Relaxed structures from a DFT study of SiMe3(NMe2) adsorbed on diamond(100)-(2×1), with one H on each dimer atom

They can include metastable forms and reference structures, such as a clean host or a free molecule. Learned potentials proposed many of the starting structures, and made any amorphous part.

A slab (C133H47NSi), relaxed in r2SCAN+rVV10 with the first 64 atoms held:
182
Lattice="10.0616 0 0 0 10.0616 0 0 0 29" pbc="T T F"
H 0 0.053 5.001
H 2.515 0.054 5
H 5.031 0.055 5
H 7.546 0.054 5
H 0 2.539 5.028
H 2.516 2.54 5.028
H 5.031 2.541 5.029
H 7.546 2.54 5.028
H 0 5.085 5
H 2.516 5.085 5
H 5.031 5.085 5.001
H 7.546 5.085 5
H 0 7.57 5.028
H 2.517 7.57 5.029
H 5.031 7.57 5.028
H 7.545 7.57 5.029
C 0 0.473 6.012
C 2.515 0.473 6.011
C 5.031 0.474 6.012
C 7.546 0.473 6.011
C 0 2.096 6.029
C 2.515 2.097 6.029
C 5.031 2.097 6.03
C 7.546 2.097 6.029
C 0 5.504 6.012
C 2.515 5.504 6.012
C 5.031 5.504 6.012
C 7.546 5.504 6.012
C 0 7.127 6.03
C 2.516 7.127 6.03
C 5.031 7.127 6.029
C 7.546 7.127 6.03
C 1.258 0.11 6.818
C 3.773 0.11 6.818
C 6.288 0.11 6.818
C 8.804 0.11 6.818
C 1.258 2.446 6.843
C 3.773 2.446 6.844
C 6.289 2.446 6.844
C 8.804 2.446 6.843
C 1.258 5.141 6.818
C 3.773 5.141 6.819
C 6.288 5.141 6.819
C 8.804 5.141 6.818
C 1.258 7.477 6.843
C 3.774 7.477 6.843
C 6.288 7.477 6.843
C 8.804 7.477 6.843
C 1.258 3.808 7.638
C 3.773 3.808 7.638
C 6.289 3.808 7.638
C 8.804 3.808 7.638
C 1.258 8.839 7.638
C 3.773 8.839 7.638
C 6.288 8.839 7.638
C 8.804 8.839 7.638
C 1.258 1.258 7.823
C 3.773 1.258 7.823
C 6.288 1.258 7.823
C 8.804 1.258 7.823
C 1.258 6.289 7.823
C 3.773 6.289 7.824
C 6.288 6.289 7.824
C 8.804 6.289 7.823
C 0 3.809 8.563
C 2.515 3.809 8.563
C 5.031 3.808 8.563
C 7.546 3.809 8.563
C 0 8.839 8.563
C 2.515 8.839 8.563
C 5.031 8.839 8.563
C 7.546 8.839 8.563
C 0 1.261 8.675
C 2.515 1.261 8.675
C 5.031 1.261 8.675
C 7.546 1.261 8.675
C 0 6.292 8.675
C 2.515 6.292 8.675
C 5.031 6.292 8.675
C 7.546 6.292 8.675
C 0 2.556 9.456
C 2.515 2.556 9.456
C 5.031 2.555 9.456
C 7.546 2.555 9.457
C 0 7.587 9.457
C 2.515 7.587 9.457
C 5.031 7.587 9.457
C 7.546 7.587 9.457
C 0 0.008 9.569
C 2.515 0.008 9.569
C 5.031 0.008 9.569
C 7.546 0.008 9.569
C 0 5.039 9.569
C 2.515 5.039 9.568
C 5.031 5.039 9.568
C 7.546 5.039 9.568
C 1.257 2.558 10.308
C 3.773 2.558 10.308
C 6.289 2.558 10.308
C 8.804 2.558 10.308
C 1.258 7.589 10.309
C 3.773 7.589 10.307
C 6.289 7.589 10.308
C 8.804 7.589 10.308
C 1.258 0.009 10.494
C 3.773 0.009 10.495
C 6.288 0.009 10.495
C 8.804 0.009 10.494
C 1.258 5.04 10.494
C 3.773 5.04 10.493
C 6.289 5.04 10.494
C 8.804 5.04 10.494
C 1.258 1.371 11.289
C 3.773 1.371 11.289
C 6.288 1.371 11.29
C 8.804 1.371 11.29
C 1.258 3.707 11.312
C 3.773 3.707 11.311
C 6.288 3.707 11.313
C 8.804 3.707 11.313
C 1.258 6.401 11.29
C 3.773 6.402 11.287
C 6.288 6.401 11.288
C 8.804 6.402 11.289
C 1.258 8.738 11.314
C 3.773 8.737 11.313
C 6.289 8.737 11.313
C 8.804 8.738 11.313
C 0 1.722 12.102
C 2.515 1.722 12.102
C 5.031 1.723 12.103
C 7.546 1.722 12.103
C 0 3.344 12.119
C 2.516 3.345 12.118
C 5.03 3.347 12.12
C 7.546 3.345 12.12
C 5.03 6.75 12.102
C 0 6.752 12.103
C 2.517 6.751 12.103
C 7.546 6.752 12.101
C 0 8.375 12.12
C 2.516 8.374 12.12
C 5.031 8.373 12.119
C 7.546 8.374 12.12
H 0.001 1.281 13.105
H 2.513 1.279 13.103
H 5.032 1.279 13.105
H 7.546 1.281 13.105
H 2.521 3.769 13.126
H 5.027 3.775 13.128
H 7.546 3.766 13.131
H 10.058 3.762 13.13
H 2.527 6.309 13.105
H 5.02 6.299 13.098
H 7.549 6.309 13.103
H 10.059 6.312 13.106
H 0 8.794 13.132
H 2.517 8.794 13.132
H 5.031 8.798 13.129
H 7.545 8.793 13.131
H 1.335 4.972 14.666
H 3.71 2.56 14.766
H 6.205 5.69 14.982
H 4.553 7.439 15.005
H 5.808 4.084 15.597
N 4.222 5.462 15.634
H 2.927 7.119 15.606
C 1.361 4.843 15.75
C 5.635 5.151 15.749
C 3.51 2.629 15.837
C 3.983 6.89 15.763
H 0.643 4.059 16.007
H 2.681 1.952 16.062
H 1.005 5.769 16.206
Si 3.069 4.371 16.349
H 4.387 2.255 16.369
H 6.06 5.433 16.727
H 4.279 7.286 16.748
C 3.083 4.465 18.224
H 4.065 4.208 18.628
H 2.833 5.47 18.575
H 2.357 3.776 18.662

A slab (C133H47NSi), relaxed in r2SCAN+rVV10 with the first 64 atoms held:
182
Lattice="10.0616 0 0 0 10.0616 0 0 0 29" pbc="T T F"
H 0 0.053 5.001
H 2.515 0.054 5
H 5.031 0.055 5
H 7.546 0.054 5
H 0 2.539 5.028
H 2.516 2.54 5.028
H 5.031 2.541 5.029
H 7.546 2.54 5.028
H 0 5.085 5
H 2.516 5.085 5
H 5.031 5.085 5.001
H 7.546 5.085 5
H 0 7.57 5.028
H 2.517 7.57 5.029
H 5.031 7.57 5.028
H 7.545 7.57 5.029
C 0 0.473 6.012
C 2.515 0.473 6.011
C 5.031 0.474 6.012
C 7.546 0.473 6.011
C 0 2.096 6.029
C 2.515 2.097 6.029
C 5.031 2.097 6.03
C 7.546 2.097 6.029
C 0 5.504 6.012
C 2.515 5.504 6.012
C 5.031 5.504 6.012
C 7.546 5.504 6.012
C 0 7.127 6.03
C 2.516 7.127 6.03
C 5.031 7.127 6.029
C 7.546 7.127 6.03
C 1.258 0.11 6.818
C 3.773 0.11 6.818
C 6.288 0.11 6.818
C 8.804 0.11 6.818
C 1.258 2.446 6.843
C 3.773 2.446 6.844
C 6.289 2.446 6.844
C 8.804 2.446 6.843
C 1.258 5.141 6.818
C 3.773 5.141 6.819
C 6.288 5.141 6.819
C 8.804 5.141 6.818
C 1.258 7.477 6.843
C 3.774 7.477 6.843
C 6.288 7.477 6.843
C 8.804 7.477 6.843
C 1.258 3.808 7.638
C 3.773 3.808 7.638
C 6.289 3.808 7.638
C 8.804 3.808 7.638
C 1.258 8.839 7.638
C 3.773 8.839 7.638
C 6.288 8.839 7.638
C 8.804 8.839 7.638
C 1.258 1.258 7.823
C 3.773 1.258 7.823
C 6.288 1.258 7.823
C 8.804 1.258 7.823
C 1.258 6.289 7.823
C 3.773 6.289 7.824
C 6.288 6.289 7.824
C 8.804 6.289 7.823
C 0 3.809 8.563
C 2.515 3.809 8.563
C 5.031 3.808 8.563
C 7.546 3.809 8.563
C 0 8.839 8.563
C 2.515 8.839 8.563
C 5.031 8.839 8.563
C 7.546 8.839 8.563
C 0 1.261 8.675
C 2.515 1.261 8.675
C 5.031 1.261 8.675
C 7.546 1.261 8.675
C 0 6.292 8.675
C 2.515 6.292 8.675
C 5.031 6.292 8.676
C 7.546 6.292 8.675
C 0 2.556 9.456
C 2.515 2.556 9.456
C 5.031 2.555 9.457
C 7.546 2.556 9.456
C 0 7.586 9.457
C 2.515 7.587 9.457
C 5.031 7.587 9.457
C 7.546 7.587 9.457
C 0 0.008 9.568
C 2.515 0.008 9.569
C 5.031 0.008 9.569
C 7.546 0.008 9.569
C 0 5.039 9.569
C 2.515 5.039 9.569
C 5.031 5.039 9.569
C 7.546 5.039 9.569
C 1.258 2.558 10.308
C 3.773 2.558 10.308
C 6.288 2.558 10.308
C 8.804 2.558 10.307
C 1.258 7.589 10.308
C 3.773 7.589 10.309
C 6.288 7.589 10.309
C 8.804 7.589 10.308
C 1.258 0.009 10.494
C 3.773 0.009 10.494
C 6.288 0.009 10.494
C 8.804 0.009 10.494
C 1.258 5.039 10.495
C 3.773 5.04 10.495
C 6.289 5.04 10.494
C 8.804 5.039 10.494
C 1.257 1.371 11.289
C 3.773 1.371 11.288
C 6.289 1.371 11.289
C 8.804 1.372 11.287
C 1.257 3.706 11.313
C 3.773 3.706 11.313
C 6.289 3.706 11.312
C 8.804 3.706 11.313
C 1.258 6.402 11.289
C 3.773 6.402 11.29
C 6.289 6.402 11.289
C 8.804 6.402 11.29
C 1.258 8.738 11.313
C 3.773 8.738 11.314
C 6.289 8.738 11.313
C 8.804 8.738 11.313
C -0.001 1.722 12.101
C 2.515 1.72 12.101
C 5.031 1.721 12.102
C 7.547 1.721 12.102
C 0 3.342 12.12
C 2.515 3.343 12.12
C 5.031 3.344 12.119
C 7.546 3.343 12.118
C 0 6.752 12.103
C 2.515 6.752 12.103
C 5.031 6.752 12.103
C 7.546 6.753 12.103
C 0 8.375 12.119
C 2.515 8.375 12.12
C 5.031 8.375 12.12
C 7.546 8.376 12.12
H 2.518 1.277 13.102
H 5.028 1.279 13.104
H 7.555 1.282 13.105
H 10.053 1.287 13.104
H 2.515 3.761 13.132
H 5.029 3.766 13.13
H 7.547 3.761 13.129
H 10.06 3.753 13.134
H 0.001 6.313 13.106
H 2.515 6.311 13.105
H 5.032 6.311 13.105
H 7.544 6.314 13.105
H 0 8.794 13.13
H 2.514 8.795 13.131
H 5.031 8.795 13.132
H 7.548 8.796 13.131
H 8.684 4.969 14.702
H 6.357 2.521 14.766
H 9.62 0.162 15.013
H 1.186 1.948 14.973
H 8 0.456 15.647
N 9.279 2.123 15.685
H 0.784 3.523 15.659
C 9.056 0.693 15.79
C 0.629 2.449 15.774
C 6.41 2.684 15.844
C 8.508 4.945 15.779
H 7.669 5.614 15.992
H 5.681 3.458 16.099
H 6.09 1.765 16.34
H 9.387 5.366 16.273
Si 8.12 3.216 16.38
H 1.081 2.139 16.731
H 9.373 0.278 16.761
C 8.182 3.215 18.256
H 9.169 3.513 18.621
H 7.964 2.224 18.662
H 7.453 3.911 18.68

A slab (C133H47NSi), relaxed in r2SCAN+rVV10 with the first 64 atoms held:
182
Lattice="10.0616 0 0 0 10.0616 0 0 0 29" pbc="T T F"
H 0 0.053 5.001
H 2.515 0.054 5
H 5.031 0.055 5
H 7.546 0.054 5
H 0 2.539 5.028
H 2.516 2.54 5.028
H 5.031 2.541 5.029
H 7.546 2.54 5.028
H 0 5.085 5
H 2.516 5.085 5
H 5.031 5.085 5.001
H 7.546 5.085 5
H 0 7.57 5.028
H 2.517 7.57 5.029
H 5.031 7.57 5.028
H 7.545 7.57 5.029
C 0 0.473 6.012
C 2.515 0.473 6.011
C 5.031 0.474 6.012
C 7.546 0.473 6.011
C 0 2.096 6.029
C 2.515 2.097 6.029
C 5.031 2.097 6.03
C 7.546 2.097 6.029
C 0 5.504 6.012
C 2.515 5.504 6.012
C 5.031 5.504 6.012
C 7.546 5.504 6.012
C 0 7.127 6.03
C 2.516 7.127 6.03
C 5.031 7.127 6.029
C 7.546 7.127 6.03
C 1.258 0.11 6.818
C 3.773 0.11 6.818
C 6.288 0.11 6.818
C 8.804 0.11 6.818
C 1.258 2.446 6.843
C 3.773 2.446 6.844
C 6.289 2.446 6.844
C 8.804 2.446 6.843
C 1.258 5.141 6.818
C 3.773 5.141 6.819
C 6.288 5.141 6.819
C 8.804 5.141 6.818
C 1.258 7.477 6.843
C 3.774 7.477 6.843
C 6.288 7.477 6.843
C 8.804 7.477 6.843
C 1.258 3.808 7.638
C 3.773 3.808 7.638
C 6.289 3.808 7.638
C 8.804 3.808 7.638
C 1.258 8.839 7.638
C 3.773 8.839 7.638
C 6.288 8.839 7.638
C 8.804 8.839 7.638
C 1.258 1.258 7.823
C 3.773 1.258 7.823
C 6.288 1.258 7.823
C 8.804 1.258 7.823
C 1.258 6.289 7.823
C 3.773 6.289 7.824
C 6.288 6.289 7.824
C 8.804 6.289 7.823
C 0 3.808 8.563
C 2.515 3.808 8.563
C 5.031 3.808 8.563
C 7.546 3.809 8.563
C 0 8.839 8.563
C 2.515 8.839 8.563
C 5.031 8.839 8.564
C 7.546 8.839 8.564
C 0 1.261 8.675
C 2.515 1.261 8.675
C 5.031 1.261 8.675
C 7.546 1.261 8.675
C 0 6.292 8.675
C 2.515 6.292 8.675
C 5.031 6.292 8.675
C 7.546 6.292 8.675
C 0 2.555 9.457
C 2.515 2.555 9.457
C 5.031 2.555 9.457
C 7.546 2.555 9.457
C 0 7.587 9.457
C 2.515 7.587 9.456
C 5.031 7.587 9.457
C 7.546 7.587 9.457
C 0 0.009 9.57
C 2.515 0.008 9.569
C 5.031 0.009 9.57
C 7.546 0.009 9.57
C 0 5.039 9.568
C 2.515 5.039 9.568
C 5.031 5.039 9.568
C 7.546 5.039 9.568
C 1.258 2.558 10.308
C 3.773 2.558 10.308
C 6.289 2.559 10.308
C 8.804 2.559 10.308
C 1.258 7.589 10.308
C 3.773 7.589 10.308
C 6.289 7.589 10.309
C 8.804 7.589 10.308
C 1.258 0.009 10.495
C 3.773 0.009 10.495
C 6.289 0.009 10.496
C 8.804 0.009 10.496
C 1.258 5.04 10.493
C 3.773 5.04 10.493
C 6.288 5.04 10.493
C 8.804 5.04 10.493
C 1.258 1.372 11.29
C 3.773 1.372 11.29
C 6.289 1.372 11.291
C 8.804 1.372 11.291
C 1.258 3.708 11.312
C 3.773 3.707 11.312
C 6.289 3.708 11.311
C 8.804 3.708 11.311
C 1.258 6.401 11.287
C 3.773 6.401 11.288
C 6.289 6.401 11.288
C 8.804 6.401 11.288
C 1.258 8.737 11.314
C 3.773 8.737 11.314
C 6.289 8.737 11.315
C 8.804 8.737 11.315
C 0 1.724 12.104
C 2.515 1.722 12.103
C 5.031 1.724 12.104
C 7.546 1.725 12.105
C 0 3.347 12.118
C 2.515 3.345 12.119
C 5.03 3.347 12.118
C 7.546 3.35 12.12
C 0.001 6.749 12.1
C 5.03 6.749 12.101
C 7.546 6.748 12.104
C 2.515 6.751 12.102
C 0.001 8.373 12.12
C 2.515 8.374 12.12
C 5.03 8.373 12.12
C 7.546 8.372 12.122
H 0 1.283 13.107
H 2.515 1.282 13.106
H 5.031 1.283 13.107
H 7.546 1.283 13.108
H 0 3.771 13.126
H 2.515 3.766 13.13
H 5.03 3.771 13.126
H 7.547 3.785 13.124
H 0.003 6.3 13.099
H 2.515 6.309 13.104
H 5.028 6.301 13.099
H 7.547 6.296 13.102
H 0.003 8.794 13.131
H 2.515 8.792 13.132
H 5.029 8.794 13.132
H 7.546 8.793 13.134
H 6 7.348 14.828
H 9.106 7.354 14.825
H 6.356 3.122 15.028
H 8.726 3.107 15.039
H 5.455 4.527 15.605
H 9.639 4.491 15.643
N 7.548 4.727 15.669
C 6.345 3.919 15.781
C 8.736 3.898 15.798
C 6.039 7.242 15.914
C 9.081 7.23 15.91
H 5.106 6.783 16.245
H 10.012 6.75 16.217
H 6.074 8.248 16.342
Si 7.557 6.291 16.442
H 9.068 8.228 16.357
H 6.242 3.435 16.767
H 8.811 3.406 16.782
C 7.558 6.123 18.311
H 6.678 5.58 18.663
H 8.441 5.584 18.663
H 7.556 7.101 18.8

A slab (C133H47NSi), relaxed in r2SCAN+rVV10 with the first 64 atoms held:
182
Lattice="10.0616 0 0 0 10.0616 0 0 0 29" pbc="T T F"
H 0 0.053 5.001
H 2.515 0.054 5
H 5.031 0.055 5
H 7.546 0.054 5
H 0 2.539 5.028
H 2.516 2.54 5.028
H 5.031 2.541 5.029
H 7.546 2.54 5.028
H 0 5.085 5
H 2.516 5.085 5
H 5.031 5.085 5.001
H 7.546 5.085 5
H 0 7.57 5.028
H 2.517 7.57 5.029
H 5.031 7.57 5.028
H 7.545 7.57 5.029
C 0 0.473 6.012
C 2.515 0.473 6.011
C 5.031 0.474 6.012
C 7.546 0.473 6.011
C 0 2.096 6.029
C 2.515 2.097 6.029
C 5.031 2.097 6.03
C 7.546 2.097 6.029
C 0 5.504 6.012
C 2.515 5.504 6.012
C 5.031 5.504 6.012
C 7.546 5.504 6.012
C 0 7.127 6.03
C 2.516 7.127 6.03
C 5.031 7.127 6.029
C 7.546 7.127 6.03
C 1.258 0.11 6.818
C 3.773 0.11 6.818
C 6.288 0.11 6.818
C 8.804 0.11 6.818
C 1.258 2.446 6.843
C 3.773 2.446 6.844
C 6.289 2.446 6.844
C 8.804 2.446 6.843
C 1.258 5.141 6.818
C 3.773 5.141 6.819
C 6.288 5.141 6.819
C 8.804 5.141 6.818
C 1.258 7.477 6.843
C 3.774 7.477 6.843
C 6.288 7.477 6.843
C 8.804 7.477 6.843
C 1.258 3.808 7.638
C 3.773 3.808 7.638
C 6.289 3.808 7.638
C 8.804 3.808 7.638
C 1.258 8.839 7.638
C 3.773 8.839 7.638
C 6.288 8.839 7.638
C 8.804 8.839 7.638
C 1.258 1.258 7.823
C 3.773 1.258 7.823
C 6.288 1.258 7.823
C 8.804 1.258 7.823
C 1.258 6.289 7.823
C 3.773 6.289 7.824
C 6.288 6.289 7.824
C 8.804 6.289 7.823
C 0 3.808 8.563
C 2.515 3.809 8.563
C 5.031 3.808 8.563
C 7.546 3.808 8.563
C 0 8.839 8.563
C 2.515 8.839 8.563
C 5.031 8.839 8.563
C 7.546 8.839 8.563
C 0 1.261 8.675
C 2.515 1.261 8.675
C 5.031 1.261 8.675
C 7.546 1.261 8.675
C 0 6.292 8.675
C 2.515 6.292 8.675
C 5.031 6.292 8.675
C 7.546 6.292 8.675
C 0 2.555 9.457
C 2.515 2.556 9.456
C 5.031 2.555 9.456
C 7.546 2.555 9.457
C 0 7.587 9.457
C 2.515 7.587 9.457
C 5.031 7.586 9.457
C 7.546 7.586 9.457
C 0 0.009 9.569
C 2.515 0.009 9.569
C 5.031 0.008 9.569
C 7.546 0.008 9.569
C 0 5.039 9.569
C 2.515 5.039 9.568
C 5.031 5.039 9.568
C 7.546 5.039 9.569
C 1.258 2.558 10.309
C 3.773 2.558 10.306
C 6.289 2.558 10.308
C 8.804 2.558 10.309
C 1.258 7.589 10.309
C 3.773 7.589 10.307
C 6.289 7.589 10.308
C 8.804 7.589 10.308
C 1.258 0.009 10.495
C 3.773 0.009 10.494
C 6.288 0.009 10.494
C 8.804 0.009 10.494
C 1.258 5.04 10.494
C 3.773 5.04 10.493
C 6.288 5.04 10.494
C 8.804 5.04 10.494
C 1.259 1.371 11.291
C 3.773 1.372 11.287
C 6.288 1.371 11.29
C 8.804 1.371 11.29
C 1.258 3.707 11.313
C 3.774 3.707 11.31
C 6.288 3.707 11.313
C 8.804 3.707 11.313
C 1.258 6.402 11.289
C 3.773 6.401 11.289
C 6.288 6.402 11.289
C 8.804 6.402 11.289
C 1.258 8.738 11.314
C 3.773 8.738 11.311
C 6.288 8.738 11.313
C 8.804 8.738 11.313
C 0 1.722 12.104
C 2.517 1.722 12.104
C 5.03 1.721 12.102
C 7.545 1.721 12.103
C 0 3.345 12.119
C 2.517 3.345 12.117
C 5.03 3.344 12.118
C 7.546 3.344 12.12
C 0 6.752 12.102
C 2.516 6.752 12.102
C 5.031 6.752 12.102
C 7.546 6.752 12.103
C -0.001 8.374 12.119
C 2.517 8.375 12.119
C 5.03 8.375 12.118
C 7.546 8.375 12.119
H 2.53 1.286 13.108
H 5.018 1.28 13.104
H 7.545 1.28 13.106
H 10.06 1.283 13.107
H 2.524 3.771 13.126
H 5.028 3.765 13.128
H 7.545 3.764 13.131
H 10.06 3.767 13.13
H 0.001 6.311 13.105
H 2.515 6.311 13.105
H 5.031 6.311 13.105
H 7.546 6.311 13.105
H 2.524 8.794 13.13
H 5.027 8.796 13.127
H 7.546 8.795 13.131
H 10.057 8.79 13.131
H 1.282 9.93 14.642
H 1.517 2.955 14.916
H 5.543 10.031 15.044
H 5.594 2.341 15.083
H 4.134 9.146 15.635
N 3.962 1.18 15.708
H 4.215 3.266 15.68
C 1.379 9.835 15.726
C 4.799 2.359 15.839
C 4.754 10.028 15.806
H 1.807 8.853 15.939
C 1.531 2.798 15.997
H 0.371 9.848 16.15
H 0.492 2.769 16.339
Si 2.375 1.189 16.427
H 2.001 3.667 16.462
H 5.289 2.431 16.825
H 5.249 9.916 16.785
C 2.461 1.008 18.292
H 2.929 0.062 18.578
H 1.465 1.03 18.742
H 3.045 1.814 18.744
